Relaxed structures: P3221 SiO2(10-10) on Imma MgB7(011)

3 cells of SiO2(10-10) on 2 of MgB7(011), with [1-213] along [1-11]; the film is strained by +0.9% and −1.1% in the plane and −0.1% along its normal. The learned potential PET-MAD placed the film on the substrate, for up to three pairs of terminations. DFT then relaxed up to 6 Å on each side of the interface, with the rest of the substrate held and the rest of the film rigid, and the same atoms of each slab alone.

The strained slab of P3221 SiO2(10-10) alone (90 O and 45 Si atoms), relaxed in r2SCAN+rVV10:
135
Lattice="-2.9772 6.5951 0 -8.9317 -6.5951 0 0 0 34.56" pbc="T T F"
O -3.957 -1.847 6.757
O -8.896 0.369 6.757
O -1.968 2.557 6.759
O -7.654 -2.17 6.977
O -0.717 0.025 6.982
O -5.676 2.217 6.98
Si -7.998 -0.6 7.533
Si -1.057 1.598 7.531
Si -6.023 3.788 7.529
Si -7.3 -3.507 7.707
Si -5.314 0.885 7.716
Si -3.338 5.284 7.712
O -8.403 -4.58 7.834
O -4.44 4.21 7.84
O -6.416 -0.188 7.863
O -6.063 -3.727 8.641
O -11.029 -1.529 8.64
O -4.065 0.67 8.635
O -8.5 -0.922 9.092
O -1.542 1.29 9.099
O -6.512 3.474 9.094
Si -4.987 -3.215 9.757
Si -9.952 -1.017 9.757
Si -2.997 1.186 9.757
O -5.627 -1.854 10.34
O -10.591 0.345 10.34
O -3.645 2.544 10.34
O -9.807 -2.103 10.948
O -2.857 0.096 10.946
O -7.823 2.293 10.949
O -7.973 -3.93 11.486
O -5.989 0.466 11.486
O -4.004 4.863 11.486
Si -8.015 -5.526 11.72
Si -6.029 -1.13 11.72
Si -4.045 3.267 11.721
Si -8.686 -2.581 12.023
Si -1.739 -0.383 12.023
Si -6.702 1.816 12.023
O -7.523 -1.491 12.256
O -0.576 0.707 12.256
O -5.538 2.906 12.256
O -4.931 -1.597 12.809
O -9.893 0.601 12.809
O -2.946 2.8 12.809
O -9.474 -2.819 13.408
O -2.527 -0.621 13.408
O -7.489 1.578 13.408
Si -3.995 -0.991 13.975
Si -8.957 1.207 13.975
Si -2.01 3.406 13.975
O -6.705 -4.061 14.548
O -4.72 0.336 14.548
O -2.735 4.733 14.548
O -3.808 -2.083 15.144
O -8.77 0.115 15.144
O -1.823 2.314 15.144
O -8.965 -6.131 15.719
O -6.98 -1.734 15.719
O -4.995 2.662 15.719
Si -7.031 -3.327 15.945
Si -5.046 1.07 15.945
Si -3.061 5.467 15.945
Si -9.679 -4.78 16.242
Si -7.694 -0.383 16.242
Si -5.709 4.014 16.242
O -8.515 -3.69 16.475
O -6.531 0.707 16.475
O -4.546 5.104 16.475
O -5.923 -3.796 17.028
O -10.886 -1.597 17.028
O -3.939 0.601 17.028
O -8.482 -0.621 17.628
O -1.535 1.578 17.628
O -6.497 3.776 17.628
Si -4.988 -3.189 18.194
Si -9.95 -0.991 18.194
Si -3.003 1.207 18.194
O -5.712 -1.863 18.767
O -10.674 0.336 18.767
O -3.727 2.534 18.767
O -9.763 -2.083 19.363
O -2.816 0.115 19.363
O -7.778 2.314 19.363
O -7.972 -3.933 19.938
O -5.988 0.464 19.938
O -4.003 4.861 19.938
Si -8.023 -5.525 20.165
Si -6.038 -1.128 20.165
Si -4.054 3.268 20.165
Si -8.686 -2.581 20.461
Si -1.739 -0.383 20.461
Si -6.702 1.816 20.461
O -7.523 -1.491 20.694
O -0.576 0.707 20.694
O -5.538 2.906 20.694
O -4.931 -1.597 21.247
O -9.893 0.601 21.247
O -2.946 2.8 21.247
O -9.473 -2.822 21.849
O -2.526 -0.624 21.849
O -7.488 1.574 21.849
Si -3.99 -1.004 22.412
Si -8.953 1.194 22.412
Si -2.006 3.392 22.412
O -6.694 -4.088 23.021
O -4.709 0.309 23.021
O -2.724 4.706 23.021
O -3.808 -2.108 23.575
O -8.77 0.091 23.575
O -1.823 2.289 23.575
O -8.952 -6.151 24.164
O -6.967 -1.754 24.164
O -4.983 2.643 24.164
Si -7.04 -3.345 24.404
Si -5.055 1.052 24.404
Si -3.07 5.449 24.404
Si -9.682 -4.805 24.672
Si -7.697 -0.408 24.672
Si -5.712 3.989 24.672
O -8.523 -3.714 24.924
O -6.538 0.683 24.924
O -4.553 5.08 24.924
O -5.925 -3.758 25.516
O -10.887 -1.56 25.516
O -3.94 0.639 25.516
O -8.498 -0.671 26.052
O -1.552 1.528 26.052
O -6.514 3.726 26.052
Si -5.042 -2.947 26.604
Si -10.005 -0.748 26.604
Si -3.058 1.45 26.604
O -5.548 -2.303 27.867
O -10.511 -0.104 27.867
O -3.564 2.094 27.867

The interface (168 B, 24 Mg, 90 O and 45 Si atoms), relaxed in r2SCAN+rVV10:
327
Lattice="-2.9772 6.5951 0 -8.9317 -6.5951 0 0 0 53.76" pbc="T T F"
B -6.804 -4.416 7.124
B -8.08 2.177 7.119
B -3.826 2.179 7.124
B -2.126 2.177 7.119
B -10.309 0.401 7.169
B -7.551 0.41 7.17
B -4.354 0.401 7.169
B -1.597 0.41 7.17
Mg -5.931 -2.177 7.267
Mg -2.954 4.418 7.267
B -8.934 -0.608 7.409
B -2.979 -0.608 7.409
B -8.931 -6.306 7.7
B -5.954 0.289 7.7
B -8.931 1.001 8.044
B -2.976 1.001 8.044
B -9.841 -3.606 8.096
B -8.021 -3.606 8.094
B -6.864 2.989 8.096
B -5.044 2.99 8.094
B -8.93 -2.066 8.334
B -2.975 -2.066 8.334
B -8.932 -4.876 8.917
B -5.955 1.719 8.917
B -10.38 -2.499 9.377
B -7.48 -2.501 9.374
B -4.426 -2.499 9.377
B -4.503 4.094 9.374
B -5.954 -1.728 9.51
Mg -10.445 -0.088 9.467
Mg -7.42 -0.091 9.466
Mg -4.491 -0.089 9.467
Mg -1.465 -0.091 9.466
B -2.977 4.867 9.51
B -7.465 -4.229 9.762
B -8.931 1.473 9.809
B -2.977 1.473 9.809
B -7.421 2.367 9.764
B -4.488 2.366 9.762
B -1.466 2.367 9.764
B -8.931 -1.788 10.183
B -2.976 -1.788 10.183
B -8.931 -4.616 10.758
B -5.954 1.979 10.758
B -9.85 -3.074 11.03
B -8.012 -3.074 11.028
B -6.872 3.521 11.03
B -5.034 3.521 11.028
B -5.955 -1.039 11.111
B -8.932 -0.208 11.071
B -2.978 -0.208 11.071
B -2.977 5.556 11.111
B -8.932 -5.957 11.845
B -5.954 0.638 11.845
B -10.438 -0.431 11.967
B -7.426 -0.431 11.967
B -4.483 -0.431 11.967
B -1.471 -0.431 11.967
Mg -8.932 1.877 12.02
Mg -2.977 1.877 12.02
B -6.881 -2.19 12.117
B -5.028 -2.19 12.117
B -3.904 4.406 12.117
B -2.05 4.406 12.117
B -10.982 0.485 13.387
B -6.881 0.485 13.387
B -5.027 0.485 13.387
B -0.927 0.485 13.387
Mg -8.932 -3.581 13.483
B -10.438 -1.274 13.537
B -7.426 -1.274 13.537
B -4.483 -1.274 13.537
Mg -5.955 3.014 13.483
B -4.448 5.321 13.537
B -5.955 -2.342 13.658
B -2.977 4.253 13.658
B -8.932 -1.445 14.395
B -2.977 -1.445 14.395
B -5.954 -0.657 14.407
B -2.977 5.938 14.407
B -9.859 1.345 14.494
B -8.005 1.345 14.494
B -3.904 1.345 14.494
B -2.05 1.345 14.494
B -5.954 -3.718 14.727
B -2.977 2.877 14.727
B -8.932 0.075 15.348
B -2.977 0.075 15.348
B -7.426 -4.1 15.733
B -7.461 2.495 15.733
B -4.448 2.495 15.733
B -1.506 2.495 15.733
B -8.932 -3.226 15.778
B -5.955 3.369 15.778
Mg -10.42 -1.667 15.947
Mg -7.443 -1.667 15.947
Mg -4.466 -1.667 15.947
Mg -4.466 4.928 15.947
B -5.954 -0.108 16.115
B -2.977 6.487 16.115
B -10.403 0.765 16.161
B -7.461 0.765 16.161
B -4.448 0.765 16.161
B -1.506 0.765 16.161
B -5.955 -3.41 16.546
B -2.977 3.185 16.546
B -8.932 0.383 17.166
B -2.977 0.383 17.166
B -6.881 -4.68 17.4
B -8.005 1.915 17.4
B -3.904 1.915 17.4
B -2.05 1.915 17.4
B -8.932 -2.678 17.487
B -5.955 -1.889 17.499
B -5.955 3.917 17.487
B -2.977 4.706 17.499
B -8.932 -0.993 18.235
B -2.977 -0.993 18.235
Mg -8.932 -6.348 18.411
B -10.403 -2.061 18.357
B -7.461 -2.061 18.357
B -4.448 -2.061 18.357
Mg -5.955 0.247 18.411
B -4.483 4.534 18.357
B -9.859 -3.82 18.507
B -8.005 -3.82 18.507
B -6.881 2.775 18.507
B -5.028 2.775 18.507
B -9.859 -1.145 19.777
B -8.005 -1.145 19.777
B -3.904 -1.145 19.777
B -2.05 -1.145 19.777
B -10.403 -2.904 19.927
B -7.461 -2.904 19.927
B -4.448 -2.904 19.927
Mg -8.932 1.383 19.874
Mg -2.977 1.383 19.874
B -4.483 3.691 19.927
B -8.932 -3.972 20.049
B -5.955 2.623 20.049
B -5.96 -3.079 20.827
B -8.935 -2.332 20.77
B -2.964 3.514 20.824
B -5.954 4.267 20.761
B -10.977 -0.26 20.87
B -6.884 -0.265 20.884
B -5.027 -0.261 20.877
B -0.932 -0.255 20.851
B -8.937 -5.327 21.076
B -5.959 1.268 21.102
B -5.951 -1.531 21.744
B -2.977 5.075 21.714
B -10.456 0.924 22.111
B -7.424 0.909 22.129
B -4.472 0.917 22.096
B -1.495 0.923 22.067
B -2.969 1.812 22.093
B -8.94 1.798 22.203
B -8.928 -1.455 22.285
B -2.984 -1.512 22.312
Mg -4.446 -3.229 22.402
Mg -4.475 3.366 22.411
Mg -10.421 -3.178 22.536
Mg -7.464 -3.21 22.463
B -4.499 -0.803 22.547
B -1.448 -0.803 22.512
B -10.469 -0.786 22.551
B -7.387 -0.808 22.551
B -8.97 -5.026 22.864
B -5.936 1.553 22.898
B -2.981 5.39 23.544
B -5.927 -1.191 23.591
B -0.952 0.343 23.737
B -11.077 0.373 23.734
B -6.811 0.333 23.754
B -4.996 0.345 23.783
B -2.998 2.285 23.829
B -5.964 -4.327 24.032
B -5.967 2.862 24.138
B -8.883 -3.76 24.239
B -3.01 3.954 24.529
B -5.929 -2.6 24.729
B -7.502 3.017 24.684
B -4.334 2.957 24.721
B -7.35 -3.562 24.821
B -2.114 1.157 24.817
B -7.289 -5.306 24.902
B -7.709 1.209 24.899
B -3.924 1.198 24.862
B -1.588 2.969 24.873
Mg -2.201 -1.413 25.011
Mg -7.52 -1.321 25.912
O -1.734 2.062 26.08
O -7.958 0.657 26.211
O -3.412 -1.574 26.431
Si -4.832 -2.223 26.535
Si -9.597 0.505 26.589
Si -3.359 1.882 26.664
O -9.313 -1.115 27.169
O -5.943 -1.117 27.262
O -3.793 3.21 27.517
O -4.905 -3.457 27.605
O -3.117 0.776 27.838
O -10.251 1.092 27.92
O -8.158 -3.069 28.355
O -6.123 1.304 28.372
O -4.145 5.643 28.474
Si -8.848 -1.644 28.691
Si -6.157 -0.276 28.674
Si -6.921 2.649 28.799
Si -4.281 4.057 28.784
Si -8.212 -4.609 28.856
Si -1.943 0.415 28.869
O -0.822 1.573 28.909
O -7.662 -0.652 29.177
O -5.81 3.742 29.2
O -5.067 -0.622 29.813
O -9.924 -1.791 29.878
O -7.871 2.381 30.06
O -3.341 3.698 30.052
O -7.53 -4.844 30.286
O -2.631 0.342 30.325
Si -4.094 0.042 30.942
Si -2.201 4.421 30.919
Si -6.184 -4.34 30.996
O -4.772 1.387 31.544
O -6.601 -2.887 31.552
O -2.737 5.807 31.552
O -3.811 -0.989 32.141
O -8.774 1.21 32.141
O -1.827 3.408 32.141
O -8.968 -5.037 32.717
O -6.983 -0.64 32.717
O -4.998 3.757 32.717
Si -7.034 -2.232 32.943
Si -0.087 -0.034 32.943
Si -5.049 2.164 32.943
Si -9.682 -3.685 33.239
Si -2.735 -1.487 33.239
Si -7.697 0.712 33.239
O -8.518 -2.595 33.472
O -1.572 -0.397 33.472
O -6.534 1.802 33.472
O -5.927 -2.701 34.026
O -10.889 -0.503 34.026
O -3.942 1.696 34.026
O -3.523 -1.724 34.625
O -8.485 0.474 34.625
O -1.538 2.672 34.625
Si -4.991 -2.095 35.191
Si -9.953 0.104 35.191
Si -3.006 2.302 35.191
O -7.7 -5.165 35.765
O -5.715 -0.768 35.765
O -3.73 3.629 35.765
O -4.804 -3.187 36.36
O -9.766 -0.989 36.36
O -2.819 1.21 36.36
O -7.976 -2.838 36.936
O -1.029 -0.64 36.936
O -5.991 1.558 36.936
Si -8.026 -4.431 37.162
Si -6.042 -0.034 37.162
Si -4.057 4.363 37.162
Si -8.69 -1.487 37.458
Si -1.743 0.712 37.458
Si -6.705 2.91 37.458
O -9.511 -4.793 37.691
O -7.526 -0.397 37.691
O -5.541 4 37.691
O -6.919 -4.899 38.245
O -4.934 -0.503 38.245
O -2.949 3.894 38.245
O -9.477 -1.724 38.844
O -2.53 0.474 38.844
O -7.492 2.672 38.844
Si -5.983 -4.293 39.41
Si -10.945 -2.095 39.41
Si -3.998 0.104 39.41
O -6.708 -2.966 39.984
O -4.723 1.43 39.984
O -2.738 5.827 39.984
O -3.811 -0.989 40.579
O -8.774 1.21 40.579
O -1.827 3.408 40.579
O -8.968 -5.037 41.155
O -6.983 -0.64 41.155
O -4.998 3.757 41.155
Si -7.034 -2.232 41.381
Si -0.087 -0.034 41.381
Si -5.049 2.164 41.381
Si -9.688 -3.68 41.679
Si -2.742 -1.481 41.679
Si -7.704 0.717 41.679
O -8.512 -2.601 41.932
O -1.565 -0.402 41.932
O -6.527 1.796 41.932
O -5.915 -2.743 42.443
O -10.877 -0.545 42.443
O -3.93 1.654 42.443
O -3.57 -1.662 43.05
O -8.532 0.537 43.05
O -1.585 2.735 43.05
Si -5.005 -2.117 43.625
Si -9.967 0.081 43.625
Si -3.02 2.279 43.625
O -7.887 -5.385 44.316
O -5.902 -0.989 44.316
O -3.917 3.408 44.316
O -4.667 -3.269 44.734
O -9.629 -1.071 44.734
O -2.682 1.127 44.734
O -8.767 -3.382 45.581
O -1.82 -1.184 45.581
O -6.782 1.014 45.581
Si -8.638 -1.843 45.668
Si -1.691 0.355 45.668
Si -6.653 2.554 45.668
Si -7.996 -4.832 45.887
Si -6.011 -0.435 45.887
Si -4.026 3.962 45.887
O -7.413 -1.238 46.43
O -0.467 0.96 46.43
O -5.429 3.159 46.43
O -6.698 -4.863 46.697
O -4.713 -0.467 46.697
O -2.729 3.93 46.697

The strained slab of P3221 SiO2(10-10) alone (90 O and 45 Si atoms), relaxed in r2SCAN+rVV10:
135
Lattice="-2.9772 6.5951 0 -8.9317 -6.5951 0 0 0 34.56" pbc="T T F"
O -1.582 2.688 7.193
O -3.405 -1.637 7.389
O -8.352 0.599 7.426
Si -4.636 -1.884 8.228
Si -9.597 0.325 8.235
Si -2.722 2.477 8.158
O -7.818 -5.254 8.564
O -5.821 -0.854 8.562
O -3.856 3.534 8.568
O -9.83 -0.99 9.149
O -2.894 1.207 9.146
O -4.872 -3.182 9.163
O -8.081 -2.906 9.749
O -1.131 -0.707 9.756
O -6.09 1.494 9.759
Si -6.165 -0.097 9.948
Si -8.153 -4.495 9.951
Si -4.183 4.298 9.951
Si -8.787 -1.559 10.261
Si -1.849 0.641 10.252
Si -6.802 2.84 10.267
O -9.628 -4.85 10.502
O -7.633 -0.461 10.516
O -5.65 3.94 10.525
O -7.03 -4.975 11.026
O -5.043 -0.579 11.025
O -3.059 3.82 11.026
O -9.599 -1.79 11.633
O -2.655 0.412 11.629
O -7.614 2.605 11.638
Si -6.104 -4.363 12.201
Si -4.118 0.034 12.199
Si -2.134 4.43 12.199
O -6.83 -3.037 12.775
O -4.844 1.359 12.777
O -2.857 5.758 12.776
O -3.924 -1.055 13.372
O -8.886 1.143 13.372
O -1.939 3.342 13.372
O -9.081 -5.103 13.948
O -7.096 -0.706 13.948
O -5.111 3.69 13.948
Si -7.147 -2.299 14.174
Si -0.2 -0.1 14.174
Si -5.162 2.098 14.174
Si -9.794 -3.751 14.47
Si -2.848 -1.553 14.47
Si -7.81 0.645 14.47
O -8.631 -2.661 14.703
O -1.684 -0.463 14.703
O -6.646 1.735 14.703
O -6.039 -2.768 15.257
O -11.001 -0.569 15.257
O -4.054 1.629 15.257
O -3.635 -1.791 15.856
O -8.597 0.408 15.856
O -1.651 2.606 15.856
Si -5.103 -2.161 16.422
Si -10.065 0.037 16.422
Si -3.118 2.236 16.422
O -7.813 -5.231 16.996
O -5.828 -0.834 16.996
O -3.843 3.562 16.996
O -4.917 -3.253 17.591
O -9.879 -1.055 17.591
O -2.932 1.143 17.591
O -8.088 -2.905 18.167
O -1.141 -0.706 18.167
O -6.103 1.492 18.167
Si -8.139 -4.497 18.393
Si -6.154 -0.1 18.393
Si -4.169 4.297 18.393
Si -8.802 -1.553 18.689
Si -1.855 0.645 18.689
Si -6.817 2.844 18.689
O -9.623 -4.86 18.922
O -7.639 -0.463 18.922
O -5.654 3.934 18.922
O -7.032 -4.966 19.476
O -5.047 -0.569 19.476
O -3.062 3.828 19.476
O -9.59 -1.791 20.075
O -2.643 0.408 20.075
O -7.605 2.606 20.075
Si -6.096 -4.36 20.641
Si -4.111 0.037 20.641
Si -2.126 4.434 20.641
O -6.82 -3.033 21.215
O -4.835 1.364 21.215
O -2.851 5.761 21.215
O -3.924 -1.055 21.811
O -8.886 1.143 21.811
O -1.939 3.342 21.811
O -9.081 -5.103 22.386
O -7.096 -0.706 22.386
O -5.111 3.69 22.386
Si -7.147 -2.299 22.612
Si -0.2 -0.1 22.612
Si -5.162 2.098 22.612
Si -9.801 -3.746 22.91
Si -2.854 -1.548 22.91
Si -7.816 0.651 22.91
O -8.624 -2.667 23.163
O -1.678 -0.469 23.163
O -6.64 1.73 23.163
O -6.027 -2.81 23.674
O -10.989 -0.611 23.674
O -4.042 1.587 23.674
O -3.682 -1.728 24.281
O -8.644 0.47 24.281
O -1.698 2.669 24.281
Si -5.117 -2.184 24.856
Si -10.079 0.015 24.856
Si -3.132 2.213 24.856
O -7.999 -5.452 25.547
O -6.015 -1.055 25.547
O -4.03 3.342 25.547
O -4.779 -3.336 25.965
O -9.741 -1.137 25.965
O -2.794 1.061 25.965
O -8.88 -3.449 26.812
O -1.933 -1.251 26.812
O -6.895 0.948 26.812
Si -8.75 -1.909 26.899
Si -1.804 0.289 26.899
Si -6.766 2.487 26.899
Si -8.108 -4.898 27.118
Si -6.123 -0.501 27.118
Si -4.139 3.896 27.118
O -7.526 -1.304 27.661
O -0.579 0.894 27.661
O -5.541 3.092 27.661
O -6.811 -4.93 27.928
O -4.826 -0.533 27.928
O -2.841 3.864 27.928
